Relaxed structures: Tl2ReCl6

Films of Tl2ReCl6 with (111) faces were cut to different thicknesses. Each has the bulk's composition, and bare surfaces. Indices refer to the conventional cell of the ordered crystal (Fm-3m). The in-plane lattice was held at the bulk's, and all atoms relaxed.

Tl2ReCl6 (Fm-3m), spin-polarized, not the ground state, relaxed in HSE06:
{"group": "Fm-3m", "cell": {"a": 10.072}, "sites": [["Cl", "24e", 0, 0, 0.2339], ["Re", "4a", 0, 0, 0], ["Tl", "8c", 0.25, 0.25, 0.25]]}

The (111) surface of Tl2ReCl6 (Fm-3m), 5.6 Å film, spin-polarized, not the ground state, relaxed in HSE06:
9
Lattice="7.1256 0 0 -3.5628 6.1709 0 0 0 15.8111" pbc="T T F"
Cl -1.674 3.147 6.553
Cl 1.674 3.147 6.553
Cl 0 6.047 6.553
Tl 0 0 6.872
Re 0 4.114 7.906
Tl 3.563 2.057 8.939
Cl 0 2.181 9.258
Cl -1.674 5.081 9.258
Cl 1.674 5.081 9.258

The (111) surface of Tl2ReCl6 (Fm-3m), 5.6 Å film, spin-polarized, not the ground state, relaxed in PBEsol:
9
Lattice="6.8838 0 0 -3.4419 5.9615 0 0 0 15.8111" pbc="T T F"
Cl -1.66 3.016 6.555
Cl 1.66 3.016 6.555
Cl 0 5.891 6.555
Tl 0 0 6.902
Re 0 3.974 7.906
Tl 3.442 1.987 8.909
Cl 0 2.058 9.256
Cl -1.66 4.933 9.256
Cl 1.66 4.933 9.256

The (111) surface of Tl2ReCl6 (Fm-3m), 5.6 Å film, spin-polarized, not the ground state, relaxed in r2SCAN:
9
Lattice="6.9972 0 0 -3.4986 6.0597 0 0 0 15.8111" pbc="T T F"
Cl -1.676 3.072 6.547
Cl 1.676 3.072 6.547
Cl 0 5.975 6.547
Tl 0 0 6.857
Re 0 4.04 7.906
Tl 3.499 2.02 8.954
Cl 0 2.104 9.264
Cl -1.676 5.008 9.264
Cl 1.676 5.008 9.264

The (111) surface of Tl2ReCl6 (Fm-3m), 11.2 Å film, spin-polarized, not the ground state, relaxed in HSE06:
18
Lattice="7.1256 0 0 -3.5628 6.1709 0 0 0 21.4333" pbc="T T F"
Cl -1.679 3.145 6.446
Cl 1.679 3.145 6.446
Cl 0 6.052 6.446
Tl 0 0 6.732
Re 0 4.114 7.766
Tl 3.563 2.057 9.106
Cl 0 2.19 9.153
Cl -1.666 5.076 9.153
Cl 1.666 5.076 9.153
Cl 1.897 1.095 12.281
Cl 5.229 1.095 12.281
Cl 3.563 3.981 12.281
Tl 0 4.114 12.327
Re 3.563 2.057 13.667
Tl 0 0 14.701
Cl 3.563 0.119 14.988
Cl 1.884 3.026 14.988
Cl 5.241 3.026 14.988

The (111) surface of Tl2ReCl6 (Fm-3m), 11.2 Å film, spin-polarized, not the ground state, relaxed in PBEsol:
18
Lattice="6.8838 0 0 -3.4419 5.9615 0 0 0 21.4333" pbc="T T F"
Cl -1.669 3.011 6.554
Cl 1.669 3.011 6.554
Cl 0 5.902 6.554
Tl 0 0 6.874
Re 0 3.974 7.864
Tl 3.442 1.987 9.17
Cl 0 2.069 9.25
Cl -1.65 4.927 9.25
Cl 1.65 4.927 9.25
Cl 1.792 1.035 12.183
Cl 5.092 1.035 12.183
Cl 3.442 3.892 12.183
Tl 0 3.974 12.263
Re 3.442 1.987 13.569
Tl 0 0 14.559
Cl 3.442 0.06 14.879
Cl 1.773 2.951 14.879
Cl 5.111 2.951 14.879

The (111) surface of Tl2ReCl6 (Fm-3m), 11.2 Å film, spin-polarized, not the ground state, relaxed in r2SCAN:
18
Lattice="6.9972 0 0 -3.4986 6.0597 0 0 0 21.4333" pbc="T T F"
Cl -1.682 3.069 6.502
Cl 1.682 3.069 6.502
Cl 0 5.982 6.502
Tl 0 0 6.788
Re 0 4.04 7.822
Tl 3.499 2.02 9.195
Cl 0 2.115 9.22
Cl -1.667 5.002 9.22
Cl 1.667 5.002 9.22
Cl 1.832 1.058 12.214
Cl 5.165 1.058 12.214
Cl 3.499 3.945 12.214
Tl 0 4.04 12.238
Re 3.499 2.02 13.611
Tl 0 0 14.645
Cl 3.499 0.078 14.931
Cl 1.817 2.991 14.931
Cl 5.181 2.991 14.931

The (111) surface of Tl2ReCl6 (Fm-3m), 16.9 Å film, spin-polarized, not the ground state, relaxed in HSE06:
27
Lattice="7.1256 0 0 -3.5628 6.1709 0 0 0 27.0555" pbc="T T F"
Cl -1.679 3.145 6.36
Cl 1.679 3.145 6.36
Cl 0 6.052 6.36
Tl 0 0 6.644
Re 0 4.114 7.676
Tl 3.563 2.057 9.07
Cl 0 2.192 9.068
Cl -1.665 5.075 9.068
Cl 1.665 5.075 9.068
Tl 0 4.114 12.142
Cl 1.895 1.094 12.17
Cl 5.23 1.094 12.17
Cl 3.563 3.982 12.17
Re 3.563 2.057 13.528
Tl 0 0 14.914
Cl 3.563 0.131 14.886
Cl 1.895 3.02 14.886
Cl 5.23 3.02 14.886
Cl 0 1.922 17.987
Tl 3.563 2.057 17.985
Cl -1.898 5.21 17.987
Cl 1.898 5.21 17.987
Re 0 0 19.379
Tl 0 4.114 20.411
Cl 1.679 0.969 20.695
Cl 5.447 0.969 20.695
Cl 3.563 4.233 20.695

The (111) surface of Tl2ReCl6 (Fm-3m), 16.9 Å film, spin-polarized, not the ground state, relaxed in PBEsol:
27
Lattice="6.8838 0 0 -3.4419 5.9615 0 0 0 27.0555" pbc="T T F"
Cl -1.67 3.01 6.559
Cl 1.67 3.01 6.559
Cl 0 5.903 6.559
Tl 0 0 6.875
Re 0 3.974 7.864
Tl 3.442 1.987 9.218
Cl 0 2.07 9.255
Cl -1.649 4.926 9.255
Cl 1.649 4.926 9.255
Cl 1.785 1.031 12.178
Cl 5.099 1.031 12.178
Cl 3.442 3.9 12.178
Tl 0 3.974 12.191
Re 3.442 1.987 13.528
Tl 0 0 14.865
Cl 3.442 0.074 14.877
Cl 1.785 2.944 14.877
Cl 5.099 2.944 14.877
Cl 0 1.904 17.801
Tl 3.442 1.987 17.838
Cl -1.793 5.01 17.801
Cl 1.793 5.01 17.801
Re 0 0 19.192
Tl 0 3.974 20.18
Cl 1.67 0.964 20.497
Cl 5.214 0.964 20.497
Cl 3.442 4.033 20.497

The (111) surface of Tl2ReCl6 (Fm-3m), 16.9 Å film, spin-polarized, not the ground state, relaxed in r2SCAN:
27
Lattice="6.9972 0 0 -3.4986 6.0597 0 0 0 27.0555" pbc="T T F"
Cl -1.682 3.068 6.458
Cl 1.682 3.068 6.458
Cl 0 5.982 6.458
Tl 0 0 6.742
Re 0 4.04 7.774
Tl 3.499 2.02 9.181
Cl 0 2.116 9.176
Cl -1.666 5.002 9.176
Cl 1.666 5.002 9.176
Tl 0 4.04 12.142
Cl 1.828 1.055 12.166
Cl 5.169 1.055 12.166
Cl 3.499 3.949 12.166
Re 3.499 2.02 13.528
Tl 0 0 14.914
Cl 3.499 0.091 14.89
Cl 1.828 2.984 14.89
Cl 5.169 2.984 14.89
Cl 0 1.924 17.88
Tl 3.499 2.02 17.875
Cl -1.833 5.098 17.88
Cl 1.833 5.098 17.88
Re 0 0 19.281
Tl 0 4.04 20.314
Cl 1.682 0.971 20.598
Cl 5.315 0.971 20.598
Cl 3.499 4.117 20.598

The (111) surface of Tl2ReCl6 (Fm-3m), 22.5 Å film, spin-polarized, not the ground state, relaxed in HSE06:
36
Lattice="7.1256 0 0 -3.5628 6.1709 0 0 0 32.6777" pbc="T T F"
Cl -1.678 3.145 6.307
Cl 1.678 3.145 6.307
Cl 0 6.052 6.307
Tl 0 0 6.593
Re 0 4.114 7.622
Tl 3.563 2.057 9.025
Cl 0 2.193 9.014
Cl -1.664 5.075 9.014
Cl 1.664 5.075 9.014
Cl 1.896 1.095 12.092
Cl 5.23 1.095 12.092
Cl 3.563 3.982 12.092
Tl 0 4.114 12.057
Re 3.563 2.057 13.447
Cl 3.563 0.133 14.808
Cl 1.896 3.019 14.808
Cl 5.229 3.019 14.808
Tl 0 0 14.877
Tl 3.563 2.057 17.801
Cl 0 1.924 17.87
Cl -1.897 5.209 17.87
Cl 1.896 5.209 17.87
Re 0 0 19.231
Cl 1.667 0.962 20.585
Cl 5.459 0.962 20.585
Tl 0 4.114 20.62
Cl 3.563 4.246 20.585
Tl 0 0 23.653
Cl -1.664 3.153 23.663
Cl 1.664 3.153 23.663
Cl 0 6.035 23.663
Re 0 4.114 25.056
Tl 3.563 2.057 26.085
Cl 0 2.176 26.371
Cl -1.678 5.083 26.371
Cl 1.678 5.083 26.371

The (111) surface of Tl2ReCl6 (Fm-3m), 22.5 Å film, spin-polarized, not the ground state, relaxed in PBEsol:
36
Lattice="6.8838 0 0 -3.4419 5.9615 0 0 0 32.6777" pbc="T T F"
Cl -1.67 3.01 6.559
Cl 1.67 3.01 6.559
Cl 0 5.903 6.559
Tl 0 0 6.876
Re 0 3.974 7.864
Tl 3.442 1.987 9.223
Cl 0 2.07 9.256
Cl -1.649 4.926 9.256
Cl 1.649 4.926 9.256
Cl 1.785 1.03 12.178
Cl 5.099 1.03 12.178
Cl 3.442 3.901 12.178
Tl 0 3.974 12.185
Re 3.442 1.987 13.524
Tl 0 0 14.912
Cl 3.442 0.076 14.879
Cl 1.786 2.943 14.879
Cl 5.097 2.943 14.879
Cl 0 1.912 17.799
Tl 3.442 1.987 17.766
Cl -1.786 5.006 17.799
Cl 1.786 5.006 17.799
Re 0 0 19.154
Cl 1.657 0.957 20.5
Cl 5.226 0.957 20.5
Tl 0 3.974 20.493
Cl 3.442 4.048 20.5
Cl -1.649 3.022 23.422
Cl 1.649 3.022 23.422
Cl 0 5.878 23.422
Tl 0 0 23.454
Re 0 3.974 24.813
Tl 3.442 1.987 25.802
Cl 0 2.046 26.118
Cl -1.67 4.939 26.118
Cl 1.67 4.939 26.118

The (111) surface of Tl2ReCl6 (Fm-3m), 22.5 Å film, spin-polarized, not the ground state, relaxed in r2SCAN:
36
Lattice="6.9972 0 0 -3.4986 6.0597 0 0 0 32.6777" pbc="T T F"
Cl -1.682 3.068 6.411
Cl 1.682 3.068 6.411
Cl 0 5.983 6.411
Tl 0 0 6.695
Re 0 4.04 7.728
Tl 3.499 2.02 9.139
Cl 0 2.116 9.129
Cl -1.666 5.002 9.129
Cl 1.666 5.002 9.129
Cl 1.828 1.055 12.118
Cl 5.169 1.055 12.118
Cl 3.499 3.949 12.118
Tl 0 4.04 12.087
Re 3.499 2.02 13.478
Cl 3.499 0.092 14.843
Cl 1.829 2.984 14.843
Cl 5.169 2.984 14.843
Tl 0 0 14.902
Cl 0 1.928 17.834
Tl 3.499 2.02 17.775
Cl -1.829 5.096 17.834
Cl 1.829 5.096 17.834
Re 0 0 19.2
Cl 1.671 0.965 20.559
Cl 5.326 0.965 20.559
Tl 0 4.04 20.591
Cl 3.499 4.13 20.559
Tl 0 0 23.539
Cl -1.666 3.078 23.548
Cl 1.666 3.078 23.548
Cl 0 5.964 23.548
Re 0 4.04 24.95
Tl 3.499 2.02 25.983
Cl 0 2.097 26.266
Cl -1.682 5.011 26.266
Cl 1.682 5.011 26.266
